Relaxed structures from a DFT study of Zn at the Σ5 (210)[001] symmetric tilt grain boundary in fcc Cu

They can include metastable forms and reference structures, such as a clean host or a free molecule. Learned potentials proposed many of the starting structures, and made any amorphous part.

A slab (Cu179Zn), relaxed in r2SCAN with the first 30 atoms held:
180
Lattice="10.727 0 0 3.5757 7.9954 0 0 0 36.25" pbc="T T F"
Cu 2.678 0.809 16.051
Cu 6.254 0.809 16.051
Cu 9.829 0.809 16.051
Cu 4.466 4.806 16.051
Cu 8.042 4.806 16.051
Cu 11.617 4.806 16.051
Cu 4.466 2.399 16.594
Cu 8.042 2.399 16.594
Cu 11.617 2.399 16.594
Cu 6.254 6.396 16.594
Cu 9.829 6.396 16.594
Cu 13.405 6.396 16.594
Cu 2.678 3.949 17.728
Cu 6.254 3.949 17.728
Cu 9.829 3.949 17.728
Cu 4.466 7.947 17.728
Cu 8.042 7.947 17.728
Cu 11.617 7.947 17.728
Cu 4.466 2.401 18.861
Cu 8.042 2.401 18.861
Cu 11.617 2.401 18.861
Cu 6.254 6.399 18.861
Cu 9.829 6.399 18.861
Cu 13.405 6.399 18.861
Cu 2.678 0.811 19.405
Cu 6.254 0.811 19.405
Cu 9.829 0.811 19.405
Cu 4.466 4.809 19.405
Cu 8.042 4.809 19.405
Cu 11.617 4.809 19.405
Cu 0.922 1.599 6.482
Cu 4.46 1.626 6.489
Cu 8.01 1.601 6.483
Cu 2.681 5.629 6.489
Cu 6.251 5.618 6.487
Cu 9.822 5.668 6.479
Zn 9.829 3.213 7.043
Cu 2.679 3.21 7.162
Cu 6.247 3.204 7.163
Cu 4.474 7.197 7.167
Cu 8.025 7.21 7.165
Cu 11.619 7.205 7.168
Cu 2.683 0.792 7.927
Cu 6.24 0.784 7.917
Cu 9.832 0.786 7.892
Cu 4.465 4.787 7.915
Cu 8.041 4.792 7.904
Cu 11.612 4.795 7.902
Cu 4.464 2.424 8.77
Cu 8.036 2.421 8.764
Cu 11.619 2.425 8.764
Cu 6.253 6.418 8.77
Cu 9.825 6.425 8.772
Cu 13.405 6.423 8.768
Cu 0.888 0.021 9.558
Cu 4.463 0.017 9.568
Cu 8.042 0.021 9.557
Cu 2.674 4.018 9.558
Cu 6.255 4.015 9.56
Cu 9.828 4.013 9.556
Cu 9.829 1.608 10.34
Cu 8.043 5.603 10.349
Cu 11.615 5.606 10.346
Cu 2.678 1.609 10.356
Cu 6.252 1.606 10.353
Cu 4.465 5.606 10.35
Cu 4.466 3.208 11.158
Cu 8.042 3.206 11.157
Cu 11.616 3.208 11.157
Cu 6.251 7.204 11.159
Cu 9.831 7.205 11.161
Cu 13.405 7.204 11.158
Cu 0.888 0.812 11.951
Cu 4.465 0.812 11.956
Cu 8.043 0.812 11.95
Cu 2.676 4.81 11.951
Cu 6.254 4.809 11.951
Cu 9.829 4.809 11.952
Cu 2.676 2.418 12.757
Cu 6.254 2.417 12.756
Cu 9.828 2.416 12.751
Cu 4.465 6.415 12.757
Cu 8.041 6.415 12.755
Cu 11.617 6.415 12.755
Cu 2.676 0.018 13.565
Cu 6.254 0.018 13.566
Cu 9.829 0.017 13.565
Cu 4.465 4.016 13.564
Cu 8.042 4.016 13.564
Cu 11.616 4.015 13.564
Cu 0.889 1.602 14.326
Cu 4.465 1.603 14.327
Cu 8.042 1.602 14.326
Cu 2.677 5.599 14.326
Cu 6.254 5.6 14.326
Cu 9.829 5.6 14.326
Cu 2.678 3.241 15.162
Cu 6.255 3.24 15.161
Cu 9.83 3.24 15.159
Cu 4.466 7.238 15.162
Cu 8.042 7.239 15.161
Cu 11.618 7.238 15.161
Cu 2.678 3.24 20.294
Cu 6.254 3.24 20.294
Cu 9.829 3.24 20.294
Cu 4.466 7.238 20.294
Cu 8.041 7.238 20.294
Cu 11.617 7.238 20.294
Cu 0.889 1.602 21.133
Cu 4.465 1.602 21.133
Cu 8.041 1.602 21.133
Cu 2.677 5.599 21.133
Cu 6.253 5.599 21.133
Cu 9.828 5.599 21.133
Cu 2.676 0.018 21.885
Cu 6.252 0.018 21.885
Cu 9.828 0.018 21.885
Cu 4.464 4.016 21.885
Cu 8.04 4.016 21.886
Cu 11.615 4.016 21.885
Cu 2.676 2.417 22.703
Cu 6.251 2.417 22.703
Cu 9.827 2.417 22.703
Cu 4.463 6.415 22.703
Cu 8.039 6.415 22.703
Cu 11.615 6.415 22.703
Cu 0.887 0.81 23.507
Cu 4.463 0.81 23.507
Cu 8.039 0.81 23.508
Cu 2.675 4.808 23.507
Cu 6.251 4.808 23.507
Cu 9.826 4.808 23.508
Cu 4.463 3.211 24.292
Cu 8.039 3.21 24.292
Cu 11.614 3.21 24.292
Cu 6.251 7.208 24.292
Cu 9.826 7.208 24.292
Cu 13.402 7.208 24.292
Cu 2.675 1.607 25.103
Cu 6.25 1.607 25.103
Cu 9.826 1.607 25.103
Cu 4.463 5.605 25.103
Cu 8.038 5.605 25.103
Cu 11.614 5.605 25.103
Cu 0.886 0.004 25.905
Cu 4.462 0.004 25.905
Cu 8.037 0.004 25.905
Cu 2.674 4.002 25.905
Cu 6.25 4.002 25.905
Cu 9.825 4.002 25.905
Cu 4.461 2.417 26.694
Cu 8.036 2.417 26.694
Cu 11.612 2.417 26.694
Cu 6.249 6.414 26.694
Cu 9.824 6.414 26.694
Cu 13.4 6.414 26.694
Cu 2.672 0.821 27.489
Cu 6.248 0.821 27.489
Cu 9.824 0.821 27.489
Cu 4.46 4.818 27.489
Cu 8.036 4.818 27.489
Cu 11.612 4.819 27.489
Cu 2.672 3.186 28.344
Cu 6.248 3.186 28.344
Cu 9.823 3.186 28.344
Cu 4.46 7.184 28.344
Cu 8.036 7.184 28.344
Cu 11.611 7.184 28.344
Cu 0.884 1.605 29.089
Cu 4.46 1.605 29.089
Cu 8.036 1.604 29.089
Cu 2.672 5.602 29.089
Cu 6.248 5.602 29.089
Cu 9.823 5.602 29.089
Cu 2.672 0.023 29.767
Cu 6.248 0.023 29.767
Cu 9.823 0.023 29.767
Cu 4.46 4.021 29.767
Cu 8.036 4.021 29.767
Cu 11.611 4.021 29.767

A slab (Cu179Zn), relaxed in r2SCAN with the first 30 atoms held:
180
Lattice="10.727 0 0 3.5757 7.9954 0 0 0 36.25" pbc="T T F"
Cu 2.678 0.809 16.051
Cu 6.254 0.809 16.051
Cu 9.829 0.809 16.051
Cu 4.466 4.806 16.051
Cu 8.042 4.806 16.051
Cu 11.617 4.806 16.051
Cu 4.466 2.399 16.594
Cu 8.042 2.399 16.594
Cu 11.617 2.399 16.594
Cu 6.254 6.396 16.594
Cu 9.829 6.396 16.594
Cu 13.405 6.396 16.594
Cu 2.678 3.949 17.728
Cu 6.254 3.949 17.728
Cu 9.829 3.949 17.728
Cu 4.466 7.947 17.728
Cu 8.042 7.947 17.728
Cu 11.617 7.947 17.728
Cu 4.466 2.401 18.861
Cu 8.042 2.401 18.861
Cu 11.617 2.401 18.861
Cu 6.254 6.399 18.861
Cu 9.829 6.399 18.861
Cu 13.405 6.399 18.861
Cu 2.678 0.811 19.405
Cu 6.254 0.811 19.405
Cu 9.829 0.811 19.405
Cu 4.466 4.809 19.405
Cu 8.042 4.809 19.405
Cu 11.617 4.809 19.405
Zn 2.676 0.019 5.682
Cu 6.252 5.629 6.448
Cu 0.886 1.605 6.468
Cu 4.465 1.61 6.468
Cu 8.036 1.627 6.489
Cu 2.652 5.607 6.474
Cu 9.848 5.597 6.474
Cu 2.673 3.208 7.149
Cu 4.422 7.184 7.129
Cu 8.083 7.185 7.126
Cu 6.248 3.209 7.159
Cu 9.83 3.197 7.163
Cu 11.611 7.201 7.164
Cu 6.255 0.793 7.919
Cu 9.82 0.789 7.916
Cu 4.464 4.783 7.898
Cu 8.039 4.786 7.902
Cu 11.614 4.778 7.915
Cu 2.677 0.833 7.999
Cu 4.475 2.429 8.769
Cu 8.039 2.423 8.766
Cu 11.603 2.423 8.772
Cu 6.251 6.412 8.773
Cu 9.83 6.413 8.761
Cu 13.399 6.411 8.762
Cu 4.469 0.012 9.55
Cu 0.882 0.01 9.551
Cu 8.039 0.013 9.561
Cu 2.676 4.007 9.555
Cu 6.254 4.019 9.55
Cu 9.824 4.013 9.562
Cu 4.462 5.6 10.345
Cu 8.043 5.604 10.347
Cu 2.678 1.613 10.369
Cu 6.256 1.608 10.354
Cu 9.824 1.605 10.355
Cu 11.616 5.598 10.351
Cu 4.469 3.207 11.161
Cu 8.039 3.207 11.159
Cu 11.614 3.206 11.165
Cu 6.253 7.204 11.164
Cu 9.828 7.203 11.154
Cu 13.404 7.201 11.154
Cu 0.888 0.808 11.949
Cu 4.466 0.809 11.949
Cu 6.253 4.81 11.946
Cu 8.04 0.809 11.954
Cu 2.677 4.805 11.952
Cu 9.827 4.807 11.954
Cu 2.678 2.418 12.763
Cu 6.254 2.417 12.759
Cu 9.826 2.416 12.758
Cu 4.463 6.413 12.753
Cu 8.041 6.414 12.754
Cu 11.616 6.412 12.752
Cu 2.677 0.017 13.571
Cu 6.253 0.016 13.564
Cu 9.829 0.016 13.565
Cu 4.467 4.015 13.566
Cu 8.038 4.015 13.566
Cu 11.616 4.014 13.568
Cu 0.889 1.601 14.325
Cu 4.466 1.601 14.325
Cu 8.04 1.6 14.327
Cu 2.677 5.599 14.325
Cu 6.253 5.6 14.323
Cu 9.829 5.599 14.326
Cu 2.679 3.242 15.165
Cu 6.254 3.241 15.165
Cu 9.829 3.241 15.163
Cu 4.465 7.237 15.162
Cu 8.042 7.238 15.161
Cu 11.617 7.237 15.161
Cu 2.677 3.24 20.295
Cu 6.254 3.239 20.296
Cu 9.83 3.24 20.295
Cu 4.466 7.239 20.293
Cu 8.042 7.239 20.294
Cu 11.617 7.239 20.294
Cu 0.89 1.602 21.134
Cu 4.464 1.602 21.133
Cu 8.042 1.602 21.134
Cu 2.677 5.6 21.131
Cu 6.253 5.599 21.131
Cu 9.829 5.6 21.133
Cu 2.677 0.018 21.887
Cu 6.251 0.019 21.886
Cu 9.828 0.018 21.886
Cu 4.463 4.015 21.883
Cu 8.041 4.015 21.885
Cu 11.616 4.016 21.886
Cu 2.675 2.417 22.705
Cu 6.25 2.415 22.705
Cu 9.829 2.416 22.706
Cu 4.465 6.416 22.7
Cu 8.038 6.414 22.701
Cu 11.615 6.418 22.702
Cu 0.891 0.81 23.509
Cu 4.46 0.809 23.509
Cu 8.039 0.81 23.509
Cu 2.678 4.811 23.504
Cu 6.251 4.806 23.503
Cu 9.826 4.808 23.506
Cu 4.462 3.21 24.292
Cu 8.038 3.209 24.291
Cu 11.617 3.212 24.295
Cu 6.251 7.207 24.296
Cu 9.823 7.209 24.292
Cu 13.406 7.21 24.293
Cu 2.676 1.605 25.11
Cu 6.244 1.606 25.107
Cu 9.832 1.607 25.107
Cu 4.468 5.608 25.099
Cu 8.034 5.604 25.103
Cu 11.614 5.608 25.097
Cu 0.896 0.007 25.91
Cu 4.452 0.006 25.911
Cu 8.038 0.007 25.904
Cu 2.677 4.008 25.899
Cu 6.247 4.001 25.903
Cu 9.826 4.002 25.903
Cu 4.449 2.414 26.696
Cu 8.037 2.416 26.69
Cu 11.625 2.415 26.694
Cu 6.249 6.425 26.707
Cu 9.821 6.414 26.688
Cu 13.405 6.417 26.688
Cu 6.244 0.815 27.488
Cu 9.831 0.82 27.488
Cu 4.457 4.824 27.484
Cu 8.038 4.82 27.486
Cu 11.614 4.821 27.48
Cu 2.671 0.793 27.558
Cu 2.671 3.182 28.336
Cu 6.25 3.176 28.338
Cu 9.824 3.196 28.337
Cu 11.613 7.177 28.327
Cu 4.492 7.199 28.351
Cu 8.005 7.196 28.35
Cu 6.245 5.574 29.042
Cu 0.873 1.614 29.061
Cu 4.466 1.604 29.06
Cu 8.041 1.607 29.08
Cu 2.687 5.609 29.079
Cu 9.813 5.612 29.081
Cu 6.263 0.02 29.749
Cu 9.812 0.018 29.75
Cu 4.457 4.013 29.758
Cu 8.036 4.021 29.762
Cu 11.616 4.032 29.757
